Relaxed crystal structures

Ru2TaO6 (Cmmm), relaxed in r2SCAN:
{"group": "Cmmm", "cell": {"a": 6.472, "b": 19.591, "c": 3.126}, "sites": [["Ru", "2a", 0, 0, 0], ["Ru", "2c", 0.5, 0, 0.5], ["Ru", "4i", 0, 0.3404, 0], ["Ta", "4j", 0, 0.1686, 0.5], ["O", "4h", 0.194, 0, 0.5], ["O", "4i", 0, 0.4364, 0], ["O", "8q", 0.3025, 0.1645, 0.5], ["O", "4i", 0, 0.1038, 0], ["O", "4i", 0, 0.2326, 0]]}

Ru2NbO6 (Cmmm), relaxed in r2SCAN:
{"group": "Cmmm", "cell": {"a": 6.469, "b": 19.564, "c": 3.126}, "sites": [["Ru", "2a", 0, 0, 0], ["Ru", "2c", 0.5, 0, 0.5], ["Ru", "4i", 0, 0.3402, 0], ["Nb", "4j", 0, 0.1688, 0.5], ["O", "4h", 0.194, 0, 0.5], ["O", "4i", 0, 0.4365, 0], ["O", "8q", 0.3034, 0.1644, 0.5], ["O", "4i", 0, 0.1033, 0], ["O", "4i", 0, 0.2329, 0]]}

Ru2NbO6 (Pmmn), relaxed in r2SCAN:
{"group": "Pmmn", "origin": 2, "cell": {"a": 6.384, "b": 19.667, "c": 3.148}, "sites": [["Ru", "2a", 0.25, 0.25, 0.0066], ["Ru", "2b", 0.25, 0.75, 0.5117], ["Ru", "4e", 0.25, 0.5903, 0.0283], ["Nb", "4e", 0.25, 0.0807, 0.5707], ["O", "4e", 0.25, 0.0154, 0.0142], ["O", "4e", 0.25, 0.1484, 0.9959], ["O", "4e", 0.25, 0.6867, 0.0135], ["O", "4f", 0.0563, 0.25, 0.5021], ["O", "8g", 0.0518, 0.5861, 0.5362]]}

Ru7Nb3O20 (Pmmn), relaxed in r2SCAN:
{"group": "Pmmn", "origin": 2, "cell": {"a": 6.389, "b": 32.655, "c": 3.142}, "sites": [["Nb", "4e", 0.25, 0.0478, 0.5688], ["Nb", "2a", 0.25, 0.25, 0.5641], ["Ru", "4e", 0.25, 0.5554, 0.0259], ["Ru", "4e", 0.25, 0.1493, 0.0104], ["Ru", "4e", 0.25, 0.6517, 0.5091], ["Ru", "2b", 0.25, 0.75, 0.0221], ["O", "4e", 0.25, 0.0086, 0.0165], ["O", "4e", 0.25, 0.0884, 0.9965], ["O", "4e", 0.25, 0.6133, 0.0107], ["O", "4e", 0.25, 0.6904, 0.0116], ["O", "4e", 0.25, 0.2105, 1.0023], ["O", "8g", 0.0517, 0.5523, 0.5338], ["O", "8g", 0.0559, 0.1502, 0.5057], ["O", "4f", 0.5521, 0.25, 0.4677]]}

Ru7Nb3O20 (Cmm2), relaxed in r2SCAN:
{"group": "Cmm2", "cell": {"a": 6.382, "b": 32.684, "c": 3.146}, "sites": [["Nb", "2a", 0, 0, 0.432], ["Nb", "4e", 0, 0.6021, 0.5894], ["Ru", "2b", 0, 0.5, 0.0434], ["Ru", "4e", 0, 0.1036, 0.989], ["Ru", "4e", 0, 0.1994, 0.5069], ["Ru", "4e", 0, 0.705, 0.0159], ["O", "4d", 0.3018, 0, 0.5503], ["O", "4e", 0, 0.0404, 0.9997], ["O", "4e", 0, 0.5613, 0.0179], ["O", "4e", 0, 0.6414, 1.0265], ["O", "4e", 0, 0.1615, 1.0037], ["O", "4e", 0, 0.2373, 1.0079], ["O", "8f", 0.198, 0.102, 0.4809], ["O", "8f", 0.3053, 0.2018, 0.5135]]}

Ru2NbO6 (C2/m), relaxed in r2SCAN:
{"group": "C2/m", "cell": {"a": 19.67, "b": 6.387, "c": 3.147, "beta": 89.72}, "sites": [["Ru", "2a", 0, 0, 0], ["Ru", "2d", 0, 0.5, 0.5], ["Ru", "4i", 0.3404, 0, 0.0239], ["Nb", "4i", 0.1693, 0, 0.5721], ["O", "4h", 0, 0.1937, 0.5], ["O", "4i", 0.4367, 0, 0.0052], ["O", "8j", 0.164, 0.3019, 0.4677], ["O", "4i", 0.1017, 0, 0.9993], ["O", "4i", 0.2346, 0, 0.0145]]}

Ru7Nb3O20 (P21/m), relaxed in r2SCAN:
{"group": "P2_1/m", "cell": {"a": 32.674, "b": 6.385, "c": 3.145, "beta": 89.93}, "sites": [["Nb", "2e", 0.0485, 0.25, 0.57], ["Nb", "2e", 0.252, 0.25, 0.5674], ["Nb", "2e", 0.3507, 0.75, 0.4184], ["Ru", "2e", 0.0546, 0.75, 0.9716], ["Ru", "2e", 0.1503, 0.25, 0.0057], ["Ru", "2e", 0.1507, 0.75, 0.4875], ["Ru", "2e", 0.247, 0.75, 0.9706], ["Ru", "2e", 0.3545, 0.25, 0.0202], ["Ru", "2e", 0.45, 0.25, 0.5023], ["Ru", "2e", 0.4543, 0.75, 0.9929], ["O", "2e", 0.0091, 0.25, 0.0147], ["O", "2e", 0.0892, 0.25, 0.995], ["O", "2e", 0.1126, 0.75, 0.986], ["O", "2e", 0.1889, 0.75, 0.9849], ["O", "2e", 0.2114, 0.25, 0.9956], ["O", "2e", 0.2912, 0.25, 0.0115], ["O", "2e", 0.3106, 0.75, 0.9817], ["O", "2e", 0.3908, 0.75, -0.0134], ["O", "2e", 0.4123, 0.25, 0.0051], ["O", "2e", 0.4879, 0.25, 0.0013], ["O", "4f", 0.0519, 0.5518, 0.4637], ["O", "4f", 0.1504, 0.0563, 0.5012], ["O", "4f", 0.2493, 0.5519, 0.4621], ["O", "4f", 0.3524, 0.0517, 0.5277], ["O", "4f", 0.4517, 0.5552, 0.4954]]}

Ru7Nb3O20 (Cmmm), relaxed in r2SCAN:
{"group": "Cmmm", "cell": {"a": 6.622, "b": 6.655, "c": 14.888}, "sites": [["Ru", "2a", 0, 0, 0], ["Ru", "4k", 0, 0, 0.3967], ["Ru", "4l", 0, 0.5, 0.0947], ["Ru", "4l", 0, 0.5, 0.3022], ["Nb", "2c", 0.5, 0, 0.5], ["Nb", "4k", 0, 0, 0.1976], ["O", "4g", 0.2906, 0, 0], ["O", "4j", 0, 0.1967, 0.5], ["O", "8n", 0, 0.2041, 0.1021], ["O", "8n", 0, 0.2051, 0.2975], ["O", "8o", 0.2941, 0, 0.4028], ["O", "8o", 0.3039, 0, 0.1993]]}

Ru7Nb3O20 (P2/c), relaxed in r2SCAN:
{"group": "P2/c", "cell": {"a": 22.58, "b": 5.625, "c": 5.097, "beta": 90.37}, "sites": [["Nb", "2e", 0, 0.1711, 0.25], ["Ru", "4g", 0.1047, 0.6441, 0.2637], ["Ru", "4g", 0.1965, 0.1441, 0.2665], ["Nb", "4g", 0.3013, 0.6705, 0.2594], ["Ru", "4g", 0.4062, 0.1427, 0.2514], ["Ru", "2f", 0.5, 0.6444, 0.25], ["O", "4g", 0.0463, 0.8853, 0.4267], ["O", "4g", 0.0542, 0.3794, 0.4257], ["O", "4g", 0.1473, 0.382, 0.1021], ["O", "4g", 0.1539, 0.882, 0.1022], ["O", "4g", 0.247, 0.8796, 0.4312], ["O", "4g", 0.2547, 0.3853, 0.4334], ["O", "4g", 0.3473, 0.3835, 0.0862], ["O", "4g", 0.3553, 0.8781, 0.0864], ["O", "4g", 0.4493, 0.8824, 0.418], ["O", "4g", 0.4542, 0.3843, 0.4149]]}
